Relaxed structures: P63/mmc Er(10-11) on Fm-3m CdF2(111)

4 cells of Er(10-11) on 7 of CdF2(111), with [11-2-3] along [1-21]; the film is strained by +1.3% and −4.1% in the plane and +1.0% along its normal. The learned potential PET-MAD placed the film on the substrate, for up to three pairs of terminations. DFT then relaxed up to 6 Å on each side of the interface, with the rest of the substrate held and the rest of the film rigid, and the same atoms of each slab alone.

The interface (Cd42Er40F84), relaxed in r2SCAN+rVV10:
166
Lattice="0 6.5872 0 -13.311 -3.2936 0 0 0 44.8" pbc="T T F"
F -13.309 -3.29 6.962
F -11.408 0.004 6.962
F -7.605 0.004 6.962
F -3.802 0.004 6.962
F -9.506 3.297 6.962
F -5.703 3.297 6.962
F -1.9 3.297 6.962
Cd -11.406 -2.194 7.74
Cd -13.307 1.1 7.74
Cd -9.504 1.1 7.74
Cd -5.701 1.1 7.74
Cd -1.898 1.1 7.74
Cd -7.603 4.394 7.74
Cd -3.8 4.394 7.74
F -13.309 -1.096 8.536
F -9.506 -1.096 8.536
F -5.703 -1.096 8.536
F -11.407 2.197 8.536
F -7.604 2.197 8.536
F -3.801 2.197 8.536
F -1.899 5.491 8.536
F -11.408 -2.195 10.079
F -9.507 1.099 10.079
F -5.704 1.099 10.079
F -1.901 1.099 10.079
F -7.605 4.393 10.079
F -3.802 4.393 10.079
F 0.001 4.393 10.079
Cd -9.507 -1.098 10.842
Cd -5.704 -1.098 10.842
Cd -11.409 2.196 10.842
Cd -7.606 2.196 10.842
Cd -3.803 2.196 10.842
Cd 0.001 2.196 10.842
Cd -1.901 5.489 10.842
F -11.41 0 11.624
F -7.607 0 11.624
F -3.804 0 11.624
F 0 0 11.624
F -9.508 3.293 11.624
F -5.705 3.293 11.624
F -1.902 3.293 11.624
F -9.508 -1.098 13.163
F -5.705 -1.098 13.163
F -11.409 2.196 13.163
F -7.606 2.196 13.163
F -3.803 2.196 13.163
F 0 2.196 13.163
F -1.902 5.489 13.163
Cd -11.409 0 13.94
Cd -7.606 0 13.94
Cd -3.803 0 13.94
Cd 0 0 13.94
Cd -9.508 3.294 13.94
Cd -5.705 3.294 13.94
Cd -1.902 3.294 13.94
F -11.409 -2.196 14.716
F -9.508 1.098 14.716
F -5.705 1.098 14.716
F -1.902 1.098 14.716
F -7.606 4.391 14.716
F -3.803 4.391 14.716
F 0 4.391 14.716
F -11.409 0 16.269
F -7.606 0 16.269
F -3.803 0 16.269
F 0 0 16.269
F -9.508 3.294 16.269
F -5.705 3.294 16.269
F -1.902 3.294 16.269
Cd -11.409 -2.196 17.045
Cd -9.508 1.098 17.045
Cd -5.705 1.098 17.045
Cd -1.902 1.098 17.045
Cd -7.606 4.391 17.045
Cd -3.803 4.391 17.045
Cd 0 4.391 17.045
F -9.508 -1.098 17.821
F -5.705 -1.098 17.821
F -11.409 2.196 17.821
F -7.606 2.196 17.821
F -3.803 2.196 17.821
F 0 2.196 17.821
F -1.902 5.489 17.821
F -1.907 0.944 19.342
F -13.199 1.087 19.332
F -11.367 -2.257 19.414
F -9.54 1.158 19.407
F -5.685 1.162 19.391
F -3.94 4.375 19.351
F -7.607 4.501 19.425
Cd -3.776 2.137 20.112
Cd -0.025 2.113 20.076
Cd -7.595 2.359 20.104
Cd -1.885 5.389 20.119
Cd -9.556 -1.063 20.152
Cd -5.679 -1.048 20.171
Cd -11.41 2.158 20.254
F -1.908 3.227 20.473
F -7.612 0.257 20.842
F -11.461 -0.096 20.982
F -3.778 -0.12 21.006
F -0.008 6.443 21.001
F -9.406 3.329 21.141
F -5.736 3.332 21.142
F -0.34 2.028 22.274
F -3.512 2.093 22.349
F -1.918 4.993 22.407
F -9.402 -0.836 22.463
F -5.863 -0.806 22.513
F -11.381 2.105 22.605
Cd -7.676 0.302 23.024
Cd -11.715 -0.224 23.285
F -7.602 2.559 23.252
Cd -4.801 3.737 23.278
Cd -0.325 6.416 23.318
Cd -3.567 -0.077 23.355
Cd -9.913 3.67 23.512
Cd -1.755 2.945 23.675
F -6.237 1.023 24.716
F -7.299 -1.388 24.944
F -9.08 0.658 24.953
F -11.581 2.198 25.325
Er -6.927 2.982 25.267
Er -12.167 -2.25 25.873
Er -13.269 0.999 25.938
Er -2.097 0.425 26.111
Er -3.42 3.579 26.136
Er -5.665 -0.428 26.156
Er -9.067 -1.152 26.312
F -11.2 -0.212 26.475
F -4.198 1.43 26.494
Er -9.805 2.08 26.523
F -3.699 5.637 26.951
Er -11.168 -0.011 28.777
Er -4.505 1.836 28.786
Er -1.194 2.634 28.801
Er -7.803 0.766 28.886
Er -7.01 4.111 28.922
Er -0.183 5.948 28.947
Er -3.613 5.059 29.175
Er -10.271 3.387 29.32
Er -12.43 -1.824 31.465
Er -9.102 -1.001 31.465
Er -5.775 -0.177 31.465
Er -2.447 0.646 31.465
Er -11.528 1.453 31.881
Er -8.2 2.276 31.881
Er -4.872 3.099 31.881
Er -1.544 3.923 31.881
Er -10.368 3.685 34.321
Er -7.04 4.508 34.321
Er -3.713 5.332 34.321
Er -0.385 6.155 34.321
Er -12.789 -0.426 34.752
Er -9.461 0.397 34.752
Er -6.133 1.221 34.752
Er -2.806 2.044 34.752
Er -11.647 1.818 37.026
Er -8.319 2.641 37.026
Er -4.992 3.465 37.026
Er -1.664 4.288 37.026
Er -10.713 -1.448 37.418
Er -7.386 -0.625 37.418
Er -4.058 0.199 37.418
Er -0.73 1.022 37.418

The strained slab of P63/mmc Er(10-11) alone (Er40), relaxed in r2SCAN+rVV10:
40
Lattice="0 6.5872 0 -13.311 -3.2936 0 0 0 25.6" pbc="T T F"
Er -13.298 0.851 7.314
Er -9.972 1.68 7.322
Er -6.643 2.496 7.314
Er -3.314 3.324 7.322
Er -12.339 -2.511 7.643
Er -9.011 -1.685 7.636
Er -5.683 -0.866 7.644
Er -2.356 -0.04 7.638
Er -11.194 -0.265 9.853
Er -7.866 0.556 9.854
Er -4.539 1.381 9.854
Er -1.21 2.202 9.856
Er -10.304 3.061 10.3
Er -6.977 3.878 10.295
Er -3.648 4.706 10.3
Er -0.321 5.525 10.295
Er -12.468 -2.108 12.603
Er -9.14 -1.285 12.603
Er -5.813 -0.462 12.603
Er -2.485 0.362 12.603
Er -11.566 1.168 13.019
Er -8.238 1.992 13.019
Er -4.91 2.815 13.019
Er -1.582 3.639 13.019
Er -10.406 3.401 15.458
Er -7.078 4.224 15.458
Er -3.751 5.047 15.458
Er -0.423 5.871 15.458
Er -12.827 -0.711 15.89
Er -9.499 0.113 15.89
Er -6.171 0.936 15.89
Er -2.844 1.76 15.89
Er -11.685 1.534 18.163
Er -8.357 2.357 18.163
Er -5.03 3.18 18.163
Er -1.702 4.004 18.163
Er -10.751 -1.733 18.556
Er -7.423 -0.909 18.556
Er -4.096 -0.086 18.556
Er -0.768 0.738 18.556
